Relaxed surfaces of CuOsO4 (I41md)

Miller indices refer to the conventional cell with roughly a = 6.4 Å, c = 6.1 Å. A slab's termination, or an adsorbate's site, needn't be the most stable one. Unless it was free, the lattice is the bulk crystal's, which may come from another functional.

A (112) slab (10 Cu, 40 O and 10 Os atoms, net moment 0.3 μB), relaxed in r2SCAN with the first 22 atoms held:
60
Lattice="5.4428 0 0 0 8.9122 0 0 0 27.755" pbc="T T F"
O 2.024 3.558 11.567
O 4.746 7.582 11.567
Os 3.562 4.456 12.195
Os 0.841 6.684 12.195
Cu 3.641 0 12.307
Cu 0.919 2.228 12.307
O 5.133 5.344 12.889
O 2.411 5.797 12.889
O 5.289 0.898 13.094
O 2.568 1.33 13.094
O 3.679 3.568 13.908
O 0.958 7.572 13.908
O 1.098 3.126 14.126
O 3.819 8.014 14.126
Os 5.356 0 14.754
Os 2.635 2.228 14.754
Cu 5.435 4.456 14.866
Cu 2.714 6.684 14.866
O 1.484 0.888 15.448
O 4.206 1.34 15.448
O 1.641 5.354 15.653
O 4.362 5.786 15.653
O 1.327 0.64 7.834
O 4.048 1.588 7.834
Cu 2.113 2.276 8.072
Cu 4.835 8.864 8.072
O 0.549 3.296 8.782
O 3.199 3.587 8.839
O 0.478 7.553 8.839
O 3.27 7.845 8.782
Os 4.564 2.35 9.537
Os 1.843 8.791 9.537
Cu 1.885 4.561 9.732
Cu 4.606 6.58 9.732
O 0.431 1.073 10.216
O 3.152 1.155 10.216
O 3.422 5.433 10.565
O 0.701 5.707 10.565
O 4.658 3.171 11.277
O 1.936 7.97 11.277
O 2.771 3.084 16.511
O 0.049 8.057 16.511
O 0.203 3.579 16.689
O 2.924 7.562 16.689
Cu 4.38 2.353 17.324
Os 1.694 4.506 17.329
Os 4.416 6.634 17.329
Cu 1.659 8.787 17.324
O 3.252 5.322 17.977
O 0.531 5.818 17.977
O 2.498 0.675 18.76
O 5.219 1.553 18.76
O 1.631 3.502 19.085
O 4.352 7.638 19.085
Os 0.581 2.462 20.074
Os 3.302 8.678 20.074
O 4.865 3.439 20.839
O 2.144 7.701 20.839
O 4.343 0.613 21.147
O 1.621 1.616 21.147

A (211) slab (8 Cu, 32 O and 8 Os atoms, net moment 0.9 μB), relaxed in r2SCAN with the first 21 atoms held:
48
Lattice="5.4428 0 0 -0.0594 8.8757 0 0 0 25.8472" pbc="T T F"
Cu 1.743 8.861 10.783
O 4.826 2.368 10.95
O 1.564 6.838 10.919
Os 0.954 3.413 11.369
O 2.491 4.408 11.83
Os 0.027 6.745 12.011
O 0.094 8.631 11.955
O 5.353 4.818 12.104
O 2.816 8.848 12.328
Cu 4.524 1.104 12.71
O 0.837 2.378 12.997
O 3.899 6.591 13.127
Cu 3.597 4.435 13.352
O 3.418 2.412 13.488
O 1.178 6.818 13.519
Os 2.748 7.864 13.938
O 4.286 8.858 14.399
O 1.948 4.205 14.524
Os 1.881 2.319 14.58
O 1.764 0.392 14.673
O 4.669 4.422 14.898
O 5.126 0.152 7.153
Cu 0.923 1.49 7.579
O 4.395 6.533 7.784
O 2.569 2.129 7.922
O 5.129 2.643 8.294
Os 4.775 8.041 8.659
Cu 5.213 5.194 8.774
O 0.989 8.533 9.117
Os 3.65 2.406 9.326
O 3.619 4.258 9.359
O 3.716 0.343 9.466
O 1.037 4.387 9.766
Cu 2.699 5.589 10.241
O 4.448 6.804 10.363
O 2.109 2.104 10.551
Cu 0.907 5.501 15.353
O 2.578 6.851 15.736
O 0.348 2.27 15.757
Cu 5.14 0.526 15.968
O 3.101 2.313 16.044
Os 4.36 3.601 16.564
O 4.875 7.894 16.874
O 5.243 5.483 17.048
O 2.979 4.753 17.061
Os 3.698 6.568 17.193
O 4.925 3.036 18.055
O 3.008 6.988 18.663

A (101) slab (6 Cu, 24 O and 6 Os atoms, net moment 0.8 μB), relaxed in r2SCAN with the first 12 atoms held:
36
Lattice="5.4428 0 0 -1.7945 5.1385 0 0 0 26.6464" pbc="T T F"
Cu 1.846 2.554 11.628
O 4.606 0.594 12.349
Cu -0.875 4.486 12.737
O 2.024 0.87 12.757
O 3.495 2.94 12.757
O 0.773 3.315 12.973
Os 3.562 1.335 13.75
O -0.31 1.76 14.793
O -0.697 4.359 14.761
O 1.885 4.851 14.793
Os 0.841 3.268 14.859
O 2.411 2.152 15.019
Cu -1.752 5.109 7.521
O 1.82 0.267 8.015
O 1.214 3.003 8.001
O 3.996 3.333 8.015
Cu 2.758 1.906 8.209
O 4.273 0.831 8.513
Os 0.102 3.792 9.155
O 0.076 2.261 10.329
O 1.539 4.321 10.329
O -1.19 4.709 10.299
Os 4.456 0.701 10.435
O 2.943 1.775 10.389
Cu 5.42 0.016 16.059
O 1.001 3.154 16.811
Cu 2.69 1.955 17.167
O 1.565 0.425 17.309
O 3.763 3.521 17.309
O 4.228 0.862 17.48
Os -0.049 3.899 18.196
O 0.033 2.237 19.122
O 1.548 4.369 19.122
Os 4.586 0.608 19.282
O -1.205 4.72 19.661
O 3.784 1.178 20.67

A (101) slab (12 Cu, 48 O and 12 Os atoms, net moment 0.4 μB), relaxed in r2SCAN with the first 26 atoms held:
72
Lattice="6.3019 0 0 0 8.8759 0 0 0 27.6934" pbc="T T F"
Cu 0 4.411 11.628
Cu 3.151 8.849 11.628
O 0 1.026 12.349
O 3.151 5.464 12.349
Cu 3.151 3.311 12.737
Cu 0 7.749 12.737
O 1.27 3.291 12.757
O 5.032 3.291 12.757
O 1.881 7.729 12.757
O 4.421 7.729 12.757
O 3.151 1.289 12.973
O 0 5.727 12.973
Os 0 2.307 13.75
Os 3.151 6.745 13.75
O 1.255 1.272 14.793
O 5.047 1.272 14.793
O 3.151 3.092 14.761
O 1.896 5.71 14.793
O 4.406 5.71 14.793
O 0 7.53 14.761
Os 3.151 1.206 14.859
Os 0 5.644 14.859
O 0 3.718 15.019
O 3.151 8.156 15.019
Cu 0 0.01 16.066
Cu 3.151 4.447 16.066
Cu 0 8.769 7.515
O 3.151 0.74 7.987
O 0 5.18 8.076
O 1.286 7.509 8.067
O 5.016 7.509 8.067
Cu 3.151 7.615 8.224
O 1.864 3.075 8.281
O 4.438 3.075 8.281
Cu 0 3.292 8.328
O 0 1.363 8.533
O 3.151 5.667 8.598
Os 3.151 2.134 9.091
Os 0 6.536 9.192
O 1.917 1.221 10.337
O 4.385 1.221 10.337
Os 0 1.194 10.43
O 0 3.052 10.395
Os 3.151 5.579 10.393
O 1.257 5.661 10.391
O 5.045 5.661 10.391
O 3.151 7.449 10.401
O 0 8.102 10.35
O 3.151 3.678 10.496
O 3.151 1.026 16.816
O 0 5.448 16.813
Cu 3.151 7.787 17.148
Cu 0 3.373 17.191
O 1.883 3.391 17.343
O 4.419 3.391 17.343
O 1.254 7.832 17.29
O 5.048 7.832 17.29
O 3.151 5.858 17.411
O 0 1.474 17.542
Os 3.151 2.309 18.203
Os 0 6.75 18.222
O 1.306 5.719 19.112
O 4.996 5.719 19.112
O 1.93 1.08 19.229
O 4.372 1.08 19.229
Os 3.151 5.512 19.218
Os 0 1.055 19.322
O 3.151 3.766 19.685
O 0 8.113 19.672
Cu 3.151 8.533 19.798
O 3.151 6.841 20.439
O 0 2.088 20.655

A (111) slab (12 Cu, 48 O and 12 Os atoms, net moment 0.4 μB), relaxed in r2SCAN with the first 30 atoms held:
72
Lattice="8.8759 0 0 4.4015 7.7076 0 0 0 26.2234" pbc="T T F"
O 5.637 7.398 10.869
O 7.692 3.427 11.011
O 5.428 4.701 11.408
Os 5.608 0.679 11.646
O 7.493 0.735 11.566
Cu 3.274 4.477 11.726
O 3.681 0.587 11.777
O 10.128 4.341 11.918
O 1.235 1.743 12.315
O 7.692 5.504 12.473
Os 6.708 3.894 12.553
Cu 13.251 7.692 12.633
O 5.673 2.267 12.684
O 12.13 6.003 12.825
O 9.866 7.277 13.222
O 3.055 3.312 13.38
Os 10.046 3.255 13.46
Cu 7.712 7.053 13.54
O 8.119 3.163 13.591
O 5.69 6.918 13.732
O 5.673 4.32 14.129
O 7.729 0.372 14.287
Cu 4.411 2.561 14.447
Os 11.146 6.47 14.367
O 10.111 4.843 14.498
O 3.291 0.872 14.639
O 9.902 2.146 15.036
O 7.493 5.888 15.194
Os 5.608 5.832 15.274
Cu 7.749 1.922 15.354
O 11.903 5.879 7.287
O 9.538 7.017 7.792
O 5.877 6.791 8.175
Cu 7.776 7.135 8.279
Cu 0.406 0.548 8.351
Os 10.991 6.411 8.636
O 7.411 0.415 8.715
O 5.334 4.199 8.755
O 3.248 1.11 9.123
Cu 4.397 2.661 9.136
O 10.307 4.903 9.197
O 9.669 1.939 9.603
Os 5.575 5.667 9.744
O 7.448 5.722 9.727
Cu 7.667 1.927 9.932
O 3.706 5.912 9.888
O 5.735 1.816 10.164
O 10.031 6.942 10.494
O 3.144 2.996 10.639
Os 2.17 1.368 10.705
Cu 8.838 5.122 10.818
O 3.648 5.764 15.45
O 5.893 1.854 15.701
O 9.983 6.929 15.934
Os 2.324 1.262 16.193
O 3.375 2.803 16.164
Cu 8.885 5.262 16.253
O 5.708 7.382 16.269
O 7.945 3.621 16.797
O 5.334 4.616 16.826
Cu 3.281 4.485 16.96
Os 5.502 0.756 17.126
O 3.684 0.427 17.343
O 10.349 4.616 17.575
O 1.295 1.896 17.728
Os 6.561 3.797 18.046
O 6.646 0.071 18.172
O 5.369 2.382 18.226
Os 9.723 3.327 18.711
O 8.016 2.957 19.182
O 6.497 5.07 19.158
O 10.518 3.646 20.173

A (100) slab (8 Cu, 32 O and 8 Os atoms, net moment 3.6 μB), relaxed in r2SCAN:
48
Lattice="6.2504 0 0 0 6.3019 0 0 0 26.3725" pbc="T T F"
O 3.257 3.151 6.979
O 5.943 3.151 7.185
Cu 1.531 3.151 7.73
O 1.62 1.196 8.067
O 1.62 5.105 8.067
Os 4.537 3.151 8.244
O 4.533 1.19 8.285
O 4.533 5.112 8.285
Cu 0.009 0 8.437
Os 3.009 0 8.517
O 3.433 3.151 9.667
O 6.143 3.151 9.662
O 2.961 0 10.287
O 0.132 0 10.453
Cu 3.256 3.151 11.544
Os 6.236 3.151 11.468
Cu 4.801 0 11.643
O 1.456 1.903 11.614
O 4.873 1.882 11.615
O 1.456 4.399 11.614
O 4.873 4.42 11.615
Os 1.516 0 11.72
O 3.053 0 12.843
O 0.168 0 12.991
O 3.293 3.151 13.382
O 6.178 3.151 13.53
Cu 1.676 3.151 14.73
Os 4.641 3.151 14.652
Cu 0.13 0 14.828
O 4.582 1.248 14.759
O 1.748 1.269 14.757
O 1.748 5.033 14.757
O 4.582 5.054 14.759
Os 3.111 0 14.905
O 3.257 3.151 15.919
O 6.086 3.151 16.085
O 0.307 0 16.706
O 3.018 0 16.711
Cu 3.134 3.151 17.936
Os 6.134 3.151 17.855
Os 1.411 0 18.128
O 1.408 1.961 18.087
O 1.408 4.341 18.087
O 4.745 1.954 18.306
O 4.745 4.347 18.306
Cu 4.657 0 18.643
O 2.817 0 19.187
O 0.132 0 19.393

A (001) slab (8 Cu, 32 O and 8 Os atoms, net moment 1.8 μB), relaxed in r2SCAN with the first 18 atoms held:
48
Lattice="6.3019 0 0 0 6.3019 0 0 0 26.744" pbc="T T F"
O 1.255 3.151 11.648
O 5.047 3.151 11.648
Os 3.151 3.151 11.741
Cu 0 0 11.878
O 1.881 0 11.906
O 4.421 0 11.906
O 3.151 1.896 13.211
O 3.151 4.406 13.211
Os 3.151 0 13.304
Cu 0 3.151 13.44
O 0 1.27 13.469
O 0 5.032 13.469
O 1.896 0 14.773
O 4.406 0 14.773
Os 0 0 14.866
O 1.27 3.151 15.031
Cu 3.151 3.151 15.003
O 5.032 3.151 15.031
O 0 1.319 7.13
O 0 4.983 7.13
Cu 0 3.151 7.279
Os 0 0 8.354
O 1.708 0 8.766
O 4.594 0 8.766
O 1.325 3.151 8.761
Cu 3.151 3.151 8.827
O 4.977 3.151 8.761
O 0 1.318 10.115
O 0 4.984 10.115
Os 0 3.151 10.154
Cu 3.151 0 10.296
O 3.151 1.876 10.385
O 3.151 4.426 10.385
O 0 1.222 16.402
Os 0 3.151 16.43
O 0 5.08 16.402
O 3.151 1.842 16.547
O 3.151 4.46 16.547
Cu 3.151 0 16.606
O 1.305 3.151 17.794
O 4.997 3.151 17.794
Os 3.151 3.151 17.946
Cu 0 0 18.022
O 3.151 1.813 19.24
O 3.151 4.489 19.24
O 1.388 0 19.306
O 4.914 0 19.306
Os 3.151 0 19.447

A (310) slab (12 Cu, 48 O and 12 Os atoms, net moment 2.7 μB), relaxed in r2SCAN with the first 30 atoms held:
72
Lattice="6.2504 0 0 -3.1252 9.9642 0 0 0 28.3436" pbc="T T F"
O 0.118 3.391 11.592
O 2.985 3.386 11.578
O -1.702 8.773 11.781
O 1.681 8.76 11.785
Os -1.61 6.975 12.38
Cu 1.652 6.975 12.38
O 1.681 5.19 12.975
O 4.548 5.177 12.98
O -0.14 0.599 13.182
O 3.243 0.595 13.168
Cu 0.09 3.986 13.377
Os 3.078 3.986 13.377
O -0.14 7.372 13.571
O 3.243 7.376 13.585
O 1.681 2.781 13.778
O 4.548 2.795 13.774
Cu 1.652 0.996 14.373
Os 4.641 0.996 14.373
O -1.444 9.176 14.968
O 1.423 9.162 14.973
O 0.118 4.581 15.161
O 2.985 4.585 15.175
Os -0.047 7.971 15.37
Cu 3.215 7.971 15.37
O -0.14 1.393 15.564
O 3.243 1.398 15.578
O -1.444 6.767 15.771
O 1.423 6.78 15.767
Cu -1.473 4.982 16.366
Os 1.516 4.982 16.366
O 2.09 9.768 7.192
O -0.294 8.635 7.424
O 0.202 5.294 7.669
Os 1.208 8.942 8.384
Cu -1.783 8.745 8.586
O 1.591 2.496 8.836
O -1.811 6.853 8.777
O 1.418 7.204 8.862
Os -0.265 5.817 9.205
Cu 2.963 5.91 9.468
O 2.964 9.31 9.54
O 0.076 9.742 9.549
O 4.596 4.607 9.605
O 1.437 4.876 9.918
Os 1.498 3.034 10.437
Cu 4.789 3.025 10.548
O 4.859 1.224 10.906
O -0.245 6.558 10.984
O 1.409 1.191 11.06
O 3.214 6.605 11.255
Cu 3.208 0.109 11.396
Os 3.067 9.939 11.39
O 1.504 3.173 16.997
O 4.704 3.22 17.087
O 3.247 8.595 17.216
Cu 3.111 2.031 17.348
O -0.018 8.577 17.292
O 1.497 0.82 17.617
Os -0.083 2.092 17.561
O 0.091 5.32 17.557
O 2.86 5.443 17.791
O 4.657 0.965 17.913
Os -1.578 8.966 18.295
Cu 1.7 9.102 18.298
O -1.624 7.119 18.881
O 0.151 2.535 19.173
Cu -0.198 5.952 19.28
Os 2.873 6.138 19.475
O 2.255 7.792 19.613
O -1.432 9.532 19.878
O 1.336 5.438 20.104
O 4.039 5.313 20.443

A (103) slab (12 Cu, 48 O and 12 Os atoms, net moment 2.6 μB), relaxed in r2SCAN with the first 28 atoms held:
72
Lattice="6.3019 0 0 -3.1509 9.9561 0 0 0 27.1082" pbc="T T F"
Cu 3.151 7.966 11.641
O 0 9.23 11.817
O -1.255 4.556 11.917
O 1.255 4.556 11.917
Os 3.151 4.527 12.005
O 3.151 9.743 12.258
Os 3.151 1.044 12.5
O 3.151 2.873 13.007
O 0 2.198 13.056
Cu 0 7.475 13.124
O -1.881 7.466 13.151
O 1.881 7.466 13.151
Cu 0 3.993 13.619
O 3.151 5.257 13.795
O 1.896 0.583 13.896
O 4.406 0.583 13.896
Os 0 0.554 13.984
O 0 5.77 14.236
Os 3.151 7.028 14.478
O 0 8.182 15.034
O 3.151 8.857 14.985
O 1.27 3.494 15.13
Cu 3.151 3.503 15.103
O 5.032 3.494 15.13
Cu 3.151 0.02 15.597
O 0 1.284 15.773
O -1.896 6.566 15.874
O 1.896 6.566 15.874
O -1.839 9.431 7.088
O 1.839 9.431 7.088
Cu 0 9.471 7.252
Cu 0 6.055 7.946
O 3.151 7.234 8.095
O 0 7.816 8.237
Os 3.151 9.004 8.258
O 3.151 0.276 9.148
O -1.295 5.251 9.053
O 1.295 5.251 9.053
Cu 3.151 5.477 9.147
O 0 0.521 9.194
Cu 3.151 1.997 9.747
O 0 3.149 10.022
O -1.833 8.462 9.951
Os 0 8.52 10.009
O 1.833 8.462 9.951
O 3.151 3.763 10.253
Os 0 4.835 10.479
O 0 6.749 10.877
Cu 0 1.444 11.114
O 3.151 6.163 11.114
O 1.873 1.478 11.214
O 4.428 1.478 11.214
Os 0 6.553 15.979
O 3.151 1.898 16.169
Os 0 3.07 16.47
O 0 4.889 16.889
O -1.317 9.636 17.161
O 1.317 9.636 17.161
Cu 3.151 9.567 17.214
Cu 3.151 5.839 17.335
O 1.303 2.575 17.738
O 4.999 2.575 17.738
O 0 7.392 17.715
Os 3.151 2.468 17.911
O 3.151 4.207 18.289
Os 0 9.104 18.392
O 3.151 6.872 18.965
O 3.151 1.121 19.099
O -1.39 8.741 19.663
O 1.39 8.741 19.663
Os 3.151 8.358 19.903
O 3.151 8.611 21.584
